Relaxed structures: Sb(0001) on TaN-ended TaN(0001) (ε-TaN structure)

The metal film is strained to fit the substrate, and the learned potential PET-MAD placed it. DFT then relaxed the substrate's upper half and the film's two nearest planes, with the rest of the film rigid.

The strained film alone (54 Sb atoms), relaxed in r2SCAN+rVV10:
54
Lattice="-5.189 8.9876 0 -10.378 -8.9876 0 0 0 30.5779" pbc="T T F"
Sb -11.157 -6.605 15.377
Sb -7.696 -3.613 15.376
Sb -11.729 -2.613 15.375
Sb -4.232 -0.611 15.375
Sb -8.276 0.384 15.369
Sb -12.309 1.387 15.37
Sb -4.811 3.383 15.377
Sb -8.849 4.385 15.37
Sb -5.389 7.372 15.377
Sb -8.74 -5.855 16.911
Sb -5.279 -2.855 16.907
Sb -9.315 -1.855 16.906
Sb -13.348 -0.857 16.903
Sb -1.819 0.138 16.908
Sb -5.852 1.14 16.908
Sb -9.891 2.138 16.9
Sb -2.398 4.135 16.91
Sb -6.435 5.133 16.906
Sb -9.997 -8.079 19.388
Sb -6.537 -5.083 19.388
Sb -10.573 -4.084 19.388
Sb -3.078 -2.087 19.388
Sb -7.114 -1.088 19.388
Sb -11.15 -0.09 19.388
Sb -3.655 1.908 19.388
Sb -7.691 2.906 19.388
Sb -4.231 5.902 19.388
Sb -11.534 -6.414 20.898
Sb -8.075 -3.418 20.898
Sb -12.111 -2.42 20.898
Sb -4.616 -0.422 20.898
Sb -8.651 0.576 20.898
Sb -12.687 1.575 20.898
Sb -5.192 3.572 20.898
Sb -9.228 4.571 20.898
Sb -5.769 7.567 20.898
Sb -9.036 -5.749 23.169
Sb -5.576 -2.753 23.169
Sb -9.612 -1.754 23.169
Sb -13.648 -0.755 23.169
Sb -2.117 0.243 23.169
Sb -6.153 1.242 23.169
Sb -10.189 2.241 23.169
Sb -2.694 4.238 23.169
Sb -6.73 5.236 23.169
Sb -9.997 -8.079 24.679
Sb -6.537 -5.083 24.679
Sb -10.573 -4.084 24.679
Sb -3.078 -2.087 24.679
Sb -7.114 -1.088 24.679
Sb -11.15 -0.09 24.679
Sb -3.655 1.908 24.679
Sb -7.691 2.906 24.679
Sb -4.231 5.902 24.679

The substrate's slab alone (54 N and 54 Ta atoms), relaxed in r2SCAN+rVV10:
108
Lattice="-5.189 8.9876 0 -10.378 -8.9876 0 0 0 30.5779" pbc="T T F"
Ta -10.38 -5.991 5.5
Ta -10.378 -2.994 5.5
Ta -5.189 -2.994 5.5
Ta -12.975 -1.497 5.5
Ta -7.786 -1.497 5.5
Ta -2.597 -1.497 5.5
Ta -12.972 1.499 5.5
Ta -7.783 1.499 5.5
Ta -2.594 1.499 5.5
Ta -10.38 2.997 5.5
Ta -5.191 2.997 5.5
Ta -5.189 5.993 5.5
N -8.799 -6.25 6.92
N -10.944 -4.493 6.921
Ta -7.784 -4.493 6.877
N -5.755 -4.493 6.921
N -8.798 -2.737 6.923
N -3.609 -2.737 6.923
N -11.393 -1.756 6.92
N -6.204 -1.756 6.92
N -13.539 0.001 6.921
Ta -10.378 0.001 6.877
N -8.35 0.001 6.921
Ta -5.189 0.001 6.877
N -3.161 0.001 6.921
Ta 0 0.001 6.877
N -11.393 1.757 6.923
N -6.204 1.757 6.923
N -1.014 1.757 6.923
N -8.799 2.737 6.92
N -3.61 2.737 6.92
Ta -7.784 4.495 6.877
N -5.755 4.495 6.921
Ta -2.595 4.495 6.877
N -3.609 6.251 6.923
N -6.204 7.231 6.92
Ta -10.378 -5.992 8.369
Ta -10.378 -2.996 8.369
Ta -5.189 -2.996 8.369
Ta -12.973 -1.498 8.369
Ta -7.784 -1.498 8.369
Ta -2.595 -1.498 8.369
Ta -12.973 1.498 8.369
Ta -7.784 1.498 8.369
Ta -2.595 1.498 8.369
Ta -10.378 2.996 8.369
Ta -5.189 2.996 8.369
Ta -5.189 5.992 8.369
Ta -7.785 -4.495 9.749
Ta -10.379 -0.001 9.749
Ta -5.19 -0.001 9.749
Ta -0.001 -0.001 9.749
Ta -7.785 4.493 9.749
Ta -2.596 4.493 9.749
N -8.799 -6.251 9.812
N -10.945 -4.494 9.812
N -5.756 -4.494 9.812
N -8.798 -2.738 9.812
N -3.609 -2.738 9.812
N -11.393 -1.757 9.812
N -6.204 -1.757 9.812
N -13.54 0 9.812
N -8.351 0 9.812
N -3.162 0 9.812
N -11.393 1.756 9.812
N -6.204 1.756 9.812
N -1.015 1.756 9.812
N -8.799 2.737 9.812
N -3.61 2.737 9.812
N -5.756 4.493 9.812
N -3.609 6.25 9.812
N -6.204 7.23 9.812
Ta -10.38 -5.992 11.384
Ta -10.38 -2.997 11.384
Ta -5.191 -2.997 11.384
Ta -12.975 -1.498 11.384
Ta -7.786 -1.498 11.384
Ta -2.597 -1.498 11.384
Ta -12.974 1.497 11.384
Ta -7.785 1.497 11.384
Ta -2.596 1.497 11.384
Ta -10.38 2.995 11.384
Ta -5.191 2.995 11.384
Ta -5.191 5.991 11.384
N -8.751 -6.167 12.567
N -11.046 -4.494 12.567
Ta -7.786 -4.496 12.566
N -5.857 -4.494 12.567
N -8.749 -2.824 12.567
N -3.561 -2.824 12.567
N -11.346 -1.673 12.567
N -6.157 -1.673 12.567
N -13.641 0 12.567
Ta -10.381 -0.002 12.566
N -8.452 0 12.567
Ta -5.192 -0.002 12.566
N -3.263 0 12.567
Ta -0.003 -0.002 12.566
N -11.344 1.67 12.567
N -6.155 1.67 12.567
N -0.966 1.67 12.567
N -8.751 2.821 12.567
N -3.562 2.821 12.567
Ta -7.786 4.492 12.566
N -5.857 4.493 12.567
Ta -2.597 4.492 12.566
N -3.561 6.164 12.567
N -6.157 7.315 12.567

The strained film alone (54 Sb atoms), relaxed in r2SCAN+rVV10:
54
Lattice="-5.189 8.9876 0 -10.378 -8.9876 0 0 0 30.5779" pbc="T T F"
Sb -10.636 -7.507 14.545
Sb -7.176 -4.511 14.545
Sb -11.212 -3.512 14.545
Sb -3.717 -1.515 14.544
Sb -7.753 -0.517 14.544
Sb -11.789 0.482 14.545
Sb -4.294 2.479 14.544
Sb -8.33 3.478 14.545
Sb -4.87 6.474 14.545
Sb -8.224 -6.759 16.087
Sb -4.765 -3.764 16.087
Sb -8.801 -2.765 16.087
Sb -12.836 -1.766 16.087
Sb -1.305 -0.768 16.087
Sb -5.341 0.231 16.087
Sb -9.377 1.23 16.087
Sb -1.882 3.227 16.087
Sb -5.918 4.225 16.087
Sb -10.058 -4.908 18.658
Sb -6.599 -1.912 18.658
Sb -10.634 -0.913 18.658
Sb -14.67 0.085 18.658
Sb -3.139 1.084 18.658
Sb -7.175 2.083 18.658
Sb -11.211 3.081 18.658
Sb -3.716 5.078 18.658
Sb -7.752 6.077 18.658
Sb -11.019 -7.238 20.169
Sb -7.559 -4.242 20.169
Sb -11.595 -3.244 20.169
Sb -4.1 -1.246 20.169
Sb -8.136 -0.248 20.169
Sb -12.172 0.751 20.169
Sb -4.677 2.748 20.169
Sb -8.713 3.747 20.169
Sb -5.253 6.743 20.169
Sb -8.52 -6.572 22.44
Sb -5.061 -3.576 22.44
Sb -9.097 -2.578 22.44
Sb -13.133 -1.579 22.44
Sb -1.602 -0.58 22.44
Sb -5.638 0.418 22.44
Sb -9.673 1.417 22.44
Sb -2.178 3.414 22.44
Sb -6.214 4.413 22.44
Sb -10.058 -4.908 23.95
Sb -6.599 -1.912 23.95
Sb -10.634 -0.913 23.95
Sb -14.67 0.085 23.95
Sb -3.139 1.084 23.95
Sb -7.175 2.083 23.95
Sb -11.211 3.081 23.95
Sb -3.716 5.078 23.95
Sb -7.752 6.077 23.95
